Relaxed surfaces of HfCa23Sn4O32 (Amm2)

Miller indices refer to the conventional cell with roughly a = 9.5 Å, b = 13.5 Å, c = 13.5 Å. A slab's termination, or an adsorbate's site, needn't be the most stable one. Unless it was free, the lattice is the bulk crystal's, which may come from another functional.

A (011) slab (46 Ca, 2 Hf, 64 O and 8 Sn atoms), relaxed in r2SCAN with the first 60 atoms held:
120
Lattice="9.5183 0 0 0 9.5336 0 0 0 32.0712" pbc="T T F"
O 0 0.289 12.259
O 0 4.466 12.32
O 4.759 5.041 12.34
Sn 0 2.394 12.381
O 2.097 2.378 12.365
O 7.422 2.378 12.365
Ca 2.383 4.783 12.366
Ca 7.136 4.783 12.366
O 2.68 7.16 12.357
Sn 4.759 7.153 12.359
O 6.839 7.16 12.357
O 4.759 9.283 12.355
Ca 2.391 9.521 12.401
Ca 7.127 9.521 12.401
O 4.759 7.158 14.44
O 0 2.344 14.453
Ca 0 4.758 14.732
O 2.382 4.757 14.731
Ca 4.759 4.77 14.744
O 7.136 4.757 14.731
Ca 0 9.52 14.727
O 2.347 0.007 14.767
O 7.172 0.007 14.767
Ca 2.383 2.392 14.769
Ca 7.136 2.392 14.769
Ca 2.404 7.141 14.772
Ca 7.114 7.141 14.772
Ca 4.759 9.514 14.802
O 0 7.126 14.869
O 4.759 2.367 15.028
Sn 0 7.081 17.043
Ca 2.346 0.008 17.144
Ca 7.173 0.008 17.144
O 2.68 2.396 17.146
Sn 4.759 2.397 17.14
O 6.839 2.396 17.146
O 4.759 4.479 17.133
Ca 2.404 4.81 17.115
Ca 7.114 4.81 17.115
O 0 4.907 17.1
O 2.377 7.151 17.113
O 7.141 7.151 17.113
O 4.759 0.305 17.188
O 0 0.262 17.554
O 4.759 2.405 19.269
Ca 4.759 0.038 19.521
Hf 0 0.055 19.538
Ca 2.391 2.452 19.507
Ca 7.127 2.452 19.507
Ca 0 4.777 19.495
O 2.347 4.818 19.515
O 7.172 4.818 19.515
Ca 4.759 4.853 19.488
Ca 2.346 7.195 19.504
Ca 7.173 7.195 19.504
O 2.185 0.073 19.555
O 7.333 0.073 19.555
O 0 2.311 19.81
O 4.759 7.241 19.8
O 0 7.606 19.755
Sn 0 6.998 6.862
Ca 2.282 0.002 7.526
Ca 7.236 0.002 7.526
Ca 2.37 4.799 7.537
Ca 7.149 4.799 7.537
O 4.759 0.333 7.728
O 2.73 2.386 7.666
O 6.788 2.386 7.666
O 4.759 4.43 7.681
O 0 5.053 7.658
O 1.977 7.192 7.721
O 7.542 7.192 7.721
Sn 4.759 2.382 7.83
O 0 0.079 8.034
O 4.759 2.376 9.896
Ca 0 4.952 9.942
O 2.178 0.023 10.014
Ca 4.759 0 9.991
O 7.34 0.023 10.014
Ca 2.332 2.42 9.974
Ca 7.187 2.42 9.974
O 2.352 4.788 9.963
Ca 4.759 4.807 9.978
O 7.167 4.788 9.963
Ca 2.328 7.166 9.952
Ca 7.19 7.166 9.952
Hf 0 9.466 9.984
O 0 7.474 10.198
O 0 2.22 10.285
O 4.759 7.197 10.267
O 0 0.346 21.811
Ca 2.383 0.036 21.907
Ca 7.136 0.036 21.907
Sn 0 2.444 21.942
O 2.092 2.431 21.913
O 7.427 2.431 21.913
O 0 4.52 21.881
Ca 2.384 4.824 21.878
Ca 7.135 4.824 21.878
O 4.759 5.099 21.893
O 2.681 7.202 21.923
Sn 4.759 7.2 21.92
O 6.838 7.202 21.923
O 4.759 9.315 21.896
O 0 2.414 24.062
O 4.759 7.203 24.072
O 2.368 0.046 24.196
O 7.15 0.046 24.196
Ca 4.759 0.122 24.22
Ca 2.455 2.435 24.219
Ca 7.064 2.435 24.219
Ca 4.759 4.74 24.205
O 2.375 4.813 24.193
O 7.143 4.813 24.193
Ca 0 4.898 24.206
Ca 2.317 7.19 24.226
Ca 7.201 7.19 24.226
Ca 0 9.491 24.207
O 4.759 2.428 24.488
O 0 7.199 24.483

A (010) slab (46 Ca, 2 Hf, 64 O and 8 Sn atoms), relaxed in r2SCAN with the first 46 atoms held:
120
Lattice="9.5183 0 0 0 13.5177 0 0 0 28.5813" pbc="T T F"
O 0 8.557 12.327
O 0 11.562 12.433
O 0 1.728 12.502
O 0 5.514 12.481
Ca 2.404 1.67 12.581
Ca 7.114 1.67 12.581
Ca 2.346 5.045 12.593
Ca 7.173 5.045 12.593
Ca 2.391 8.444 12.641
Ca 7.127 8.444 12.641
Ca 2.383 11.819 12.623
Ca 7.136 11.819 12.623
O 4.759 1.448 12.828
O 4.759 5.286 12.77
O 4.759 8.243 12.776
O 4.759 11.983 12.825
Ca 4.759 3.374 14.234
Ca 0 3.325 14.291
O 2.347 3.368 14.277
O 7.172 3.368 14.277
O 2.68 6.739 14.275
Sn 4.759 6.736 14.281
O 6.839 6.739 14.275
Ca 0 10.084 14.29
O 2.347 10.127 14.304
Ca 4.759 10.132 14.348
O 7.172 10.127 14.304
O 2.68 13.498 14.307
Sn 4.759 13.495 14.301
O 6.839 13.498 14.307
O 4.759 1.484 15.805
O 4.759 5.225 15.757
O 4.759 8.207 15.753
O 4.759 12.045 15.811
Ca 2.391 1.685 15.94
Ca 7.127 1.685 15.94
Ca 2.383 5.06 15.958
Ca 7.136 5.06 15.958
Ca 2.404 8.428 16
Ca 7.114 8.428 16
Ca 2.346 11.804 15.988
Ca 7.173 11.804 15.988
O 0 4.803 16.148
O 0 8.487 16.079
O 0 12.273 16.1
O 0 1.799 16.254
Sn 4.759 6.63 7.445
Ca 0 10.078 7.623
Ca 4.759 10.133 7.619
O 2.3 10.202 7.705
O 7.218 10.202 7.705
O 2.584 6.656 7.821
O 6.934 6.656 7.821
O 4.759 8.305 8.986
Ca 2.401 8.397 9.049
Ca 7.118 8.397 9.049
Ca 2.431 5.114 9.172
Ca 7.087 5.114 9.172
O 4.759 5.295 9.197
O 4.759 11.758 9.162
Ca 2.503 11.625 9.324
Ca 7.015 11.625 9.324
O 4.759 1.519 9.355
Ca 2.635 1.714 9.368
Ca 6.884 1.714 9.368
O 0 1.786 9.404
O 0 11.566 9.416
O 0 8.497 9.544
O 0 5.035 9.753
Sn 0 3.222 10.791
Ca 4.759 6.842 10.819
Ca 4.759 13.353 10.832
O 2.372 0.009 10.865
O 7.147 0.009 10.865
O 2.038 3.341 10.942
O 7.48 3.341 10.942
Hf 0 6.768 10.932
O 2.143 6.762 10.95
O 7.375 6.762 10.95
Sn 0 10.121 10.922
Ca 0 13.446 10.853
O 2.072 10.113 11.005
O 7.446 10.113 11.005
Hf 0 0.01 17.649
O 2.143 0.003 17.632
O 7.375 0.003 17.632
O 2.072 3.355 17.577
O 7.446 3.355 17.577
O 2.038 10.099 17.64
O 7.48 10.099 17.64
Sn 0 3.362 17.659
Ca 4.759 6.594 17.75
Ca 0 6.687 17.728
O 2.372 6.767 17.717
O 7.147 6.767 17.717
Ca 4.759 0.083 17.762
Sn 0 9.98 17.79
O 0 11.793 18.828
O 0 1.739 19.038
O 0 4.808 19.165
O 4.759 8.278 19.226
O 0 8.545 19.177
Ca 2.635 8.473 19.213
Ca 6.884 8.473 19.213
Ca 2.503 4.866 19.258
Ca 7.015 4.866 19.258
O 4.759 4.999 19.419
Ca 2.431 11.873 19.409
Ca 7.087 11.873 19.409
O 4.759 12.054 19.384
Ca 2.401 1.638 19.532
Ca 7.118 1.638 19.532
O 4.759 1.547 19.595
O 2.584 13.415 20.76
O 6.934 13.415 20.76
O 2.3 3.443 20.876
O 7.218 3.443 20.876
Ca 0 3.319 20.959
Ca 4.759 3.374 20.962
Sn 4.759 13.389 21.136

A (100) slab (46 Ca, 2 Hf, 64 O and 8 Sn atoms), relaxed in r2SCAN with the first 60 atoms held:
120
Lattice="9.5336 0 0 -0.0498 9.5335 0 0 0 31.9601" pbc="T T F"
O 2.346 2.386 12.252
O 7.11 7.175 12.252
Ca 2.402 0.025 12.541
Ca 4.76 2.418 12.527
Ca 2.343 4.763 12.549
O 4.707 4.801 12.549
Ca 7.091 4.761 12.527
Ca 9.471 7.131 12.541
Ca 4.733 7.166 12.549
O 4.768 0.018 12.585
Ca 7.145 0.029 12.586
O 7.101 2.42 12.554
Ca 9.492 2.389 12.586
O 9.491 4.765 12.585
O -0.027 9.51 12.746
O 2.328 7.168 12.835
Ca 4.728 0.038 14.932
O 0.212 1.979 14.932
O 4.858 2.433 14.932
Sn 7.032 2.489 14.932
O 7.076 4.663 14.932
Ca 4.708 4.8 14.932
Ca 9.471 4.806 14.932
O 2.294 5.079 14.932
Sn 2.345 7.152 14.932
O 4.416 7.213 14.932
O 0.239 7.274 14.932
O 2.211 9.256 14.932
O 7.506 9.311 14.932
Hf -0.044 9.528 14.932
O 2.328 7.168 17.028
O -0.027 9.51 17.117
Ca 2.402 0.025 17.323
O 4.768 0.018 17.278
Ca 7.145 0.029 17.277
Ca 4.76 2.418 17.336
O 7.101 2.42 17.309
Ca 9.492 2.389 17.277
Ca 2.343 4.763 17.314
O 4.707 4.801 17.314
Ca 7.091 4.761 17.336
O 9.491 4.765 17.278
Ca 9.471 7.131 17.323
Ca 4.733 7.166 17.314
O 2.346 2.386 17.611
O 7.11 7.175 17.611
Ca 4.803 0.045 19.691
Ca 9.522 0.012 19.691
O 2.355 0.263 19.691
O 0.255 2.344 19.691
Sn 2.347 2.392 19.691
O 4.429 2.399 19.691
O 2.317 4.505 19.691
Ca 9.464 4.73 19.691
Ca 4.72 4.789 19.691
O 7.108 5.092 19.691
O 4.991 7.193 19.691
Sn 7.104 7.174 19.691
O 9.233 7.177 19.691
O 7.141 9.266 19.691
O 7.124 2.397 7.581
O 2.332 7.165 7.593
Ca 4.811 2.4 7.848
Ca 7.109 4.71 7.848
O 4.758 0.018 7.89
O 9.522 0.011 7.908
Ca 7.139 0.091 7.86
Ca 9.431 2.394 7.86
O 4.724 4.784 7.872
O 9.491 4.776 7.89
Ca 2.339 4.855 7.86
Ca 0.027 7.159 7.872
Ca 4.641 7.169 7.86
Ca 2.325 9.469 7.872
O 2.347 2.391 8.009
O 7.105 7.174 8.009
Sn 2.351 2.395 10.146
O 4.438 2.402 10.149
O 7.105 5.083 10.149
Sn 7.101 7.17 10.146
Ca 4.781 0.033 10.189
Ca 9.519 0.014 10.186
O 2.365 0.283 10.185
O 0.259 2.372 10.18
O 2.333 4.498 10.168
Ca 4.724 4.784 10.176
Ca 9.476 4.753 10.189
O 4.998 7.178 10.168
O 9.213 7.167 10.185
O 7.113 9.262 10.18
O 2.356 2.39 21.763
O 7.106 7.165 21.763
Ca 2.433 0.045 22.016
Ca 9.451 7.1 22.016
O 4.76 0.023 22.142
Ca 7.102 0.029 22.112
Ca 4.774 2.421 22.122
Ca 9.492 2.431 22.112
Ca 2.345 4.743 22.079
Ca 7.088 4.747 22.122
O 4.709 4.8 22.121
O 9.486 4.773 22.142
Ca 4.753 7.163 22.079
O 2.325 7.171 22.177
O -0.026 9.509 22.194
O 7.149 2.372 22.462
Hf 9.512 0.022 24.239
Sn 2.314 7.182 24.22
O 0.125 1.965 24.301
O 7.519 9.399 24.301
O 4.9 2.407 24.382
O 7.102 4.621 24.382
O 2.266 5.174 24.424
O 4.322 7.241 24.424
O 0.264 7.302 24.371
O 2.183 9.231 24.371
Ca 4.665 0.076 24.547
Ca 4.712 4.797 24.538
Ca 9.432 4.868 24.547
Sn 7.023 2.497 24.696

A (211) slab (69 Ca, 3 Hf, 96 O and 12 Sn atoms), relaxed in r2SCAN with the first 87 atoms held:
180
Lattice="9.5336 0 0 0.0995 21.3107 0 0 0 28.982" pbc="T T F"
O 9.61 18.015 11.75
O 2.426 2.43 11.768
O 7.289 13.074 11.774
Ca 0.069 2.107 11.93
Ca 4.814 2.159 11.904
Ca 2.438 7.508 11.931
O 4.815 7.498 11.935
Ca 7.181 7.484 11.892
Ca 0.113 12.829 11.896
Ca 4.875 12.825 11.898
Ca 2.488 18.133 11.87
O 4.865 18.123 11.876
Ca 7.231 18.15 11.912
O 7.216 1.905 12.03
O 2.507 12.702 11.96
O 9.56 7.533 12.097
O 2.423 5.223 12.698
O 7.255 15.879 12.717
Sn 2.552 10.757 12.931
O 5.105 0.021 12.971
Sn 7.186 0.015 12.974
Ca 0.063 5.312 12.976
Ca 4.801 5.347 12.968
O 4.726 10.706 12.956
Ca 0.112 15.978 12.997
Ca 4.851 16.005 12.973
O 9.378 21.282 12.995
O 7.205 5.477 13.223
O 9.371 10.3 13.159
O 2.473 16.146 13.235
O 7.278 19.42 13.925
Ca 2.443 3.186 14.023
O 4.826 3.232 14.025
Ca 7.191 3.198 14.041
Hf 0.044 8.525 14.045
Ca 4.856 8.564 14.026
O 0.092 13.842 14.013
O 4.876 13.889 14.029
Ca 7.241 13.856 14.047
Ca 0.112 19.196 14.037
Ca 4.83 19.225 14.022
O 0.043 3.216 14.072
O 2.027 8.331 14.142
Ca 2.492 13.863 14.067
O 7.322 8.282 14.166
O 2.442 18.946 14.162
O 7.188 0.938 14.837
Ca 0.041 1.089 15.135
O 2.433 1.103 15.093
Ca 4.774 1.089 15.069
Sn 7.189 6.399 15.106
O 5.117 6.453 15.079
O 9.294 6.508 15.052
Ca 0.091 11.714 15.074
O 2.482 11.757 15.089
Ca 4.823 11.767 15.114
O 0.35 17.077 15.095
Sn 2.48 17.074 15.096
O 4.592 17.091 15.088
O 7.238 11.861 15.374
O 7.239 4.545 16.032
O 9.56 9.485 16.008
O 2.475 15.211 16.026
Ca 2.438 9.603 16.128
O 4.815 9.594 16.134
Ca 7.231 20.265 16.15
O 2.457 4.172 16.218
Ca 0.063 4.3 16.154
Ca 4.826 4.295 16.156
Ca 7.181 9.62 16.17
Ca 0.119 14.888 16.188
Ca 4.863 14.94 16.162
Ca 2.488 20.289 16.189
O 4.865 20.279 16.193
O 7.266 14.686 16.288
O 9.61 20.314 16.356
O 7.205 7.349 16.975
O 2.473 18.004 16.956
Sn 2.502 2.227 17.189
O 4.676 2.177 17.214
Ca 4.801 7.476 17.232
O 5.154 12.802 17.229
Sn 7.236 12.796 17.232
Ca 0.112 18.093 17.234
Ca 4.851 18.128 17.226
Ca 0.063 7.448 17.255
O 9.328 12.753 17.254
Ca 0.338 10.286 7.726
Ca 4.61 10.303 7.674
O 2.473 10.639 7.664
O 7.272 10.28 7.752
Ca 2.458 15.951 7.801
Ca 7.216 16.049 7.842
O 4.869 16.012 7.881
O 9.591 16.006 8.011
O 2.484 13.892 8.521
O 7.178 2.795 8.554
Ca 4.99 3.051 8.821
Ca 9.372 3.068 8.839
O 5.179 8.496 8.792
Ca 0.225 13.936 8.846
Ca 4.755 13.928 8.767
O 9.297 8.503 8.881
Sn 7.232 8.612 8.9
O 7.249 14.022 8.91
O 2.423 3.218 8.963
O 9.366 18.863 8.999
O 4.872 11.717 9.624
Ca 2.487 11.781 9.608
O 7.229 6.743 9.688
O 0.089 11.715 9.705
Ca 7.241 11.754 9.661
Hf 0.164 17.179 9.725
Ca 7.205 0.982 9.807
Ca 0.111 6.46 9.79
Ca 4.749 6.477 9.776
O 2.238 17.034 9.766
Ca 2.408 1.045 9.879
O 0.044 1.138 9.886
O 4.8 1.097 9.879
O 7.36 16.802 9.926
Ca 4.651 16.938 9.871
O 2.416 6.228 9.999
Sn 2.426 4.283 10.739
O 4.561 4.321 10.741
O 7.211 9.573 10.693
Ca 0.215 20.26 10.689
O 0.289 4.33 10.763
O 5.165 14.935 10.842
O 2.556 20.233 10.79
Ca 0.072 9.669 10.936
Ca 4.824 9.659 10.86
Sn 7.27 14.933 10.866
O 9.363 14.955 10.858
O 2.473 9.703 10.978
Ca 4.776 20.371 10.952
O 7.22 20.355 11.122
O 0.425 2.103 17.196
O 2.433 7.539 17.466
O 7.276 18.396 17.605
O 2.349 0.331 18.119
O 7.217 10.864 18.059
O 7.558 0.181 18.199
O 0.081 5.277 18.161
O 4.822 5.306 18.166
Ca 2.461 5.351 18.217
O 2.387 10.512 18.219
Ca 7.209 5.338 18.298
Ca 9.515 10.641 18.297
Ca 4.851 10.695 18.259
Ca 2.494 16.034 18.321
O 4.863 16.013 18.308
Ca 7.243 16.067 18.341
Hf 0.107 21.25 18.345
O 0.103 16.039 18.364
Ca 4.929 21.256 18.356
O 7.283 13.824 19.04
O 2.466 3.142 19.094
Sn 2.428 8.74 19.148
O 0.302 19.447 19.102
Ca 9.5 3.242 19.222
Ca 4.965 3.27 19.27
O 0.449 8.641 19.258
O 4.399 8.689 19.265
Ca 0.089 13.936 19.264
O 4.999 19.116 19.271
Ca 4.896 13.99 19.426
O 7.252 3.377 19.543
O 2.358 14.09 19.539
Sn 7.061 19.179 19.632
O 0.137 1.105 20.013
Ca 2.521 1.151 20.248
O 4.799 1.244 20.183
Ca 7.184 1.208 20.204
O 7.334 17.254 20.305
Ca 0.213 17.544 20.347
O 2.362 16.908 20.49
Ca 4.761 17.139 20.503
O 4.468 15.076 21.299
Sn 2.465 15.009 21.425
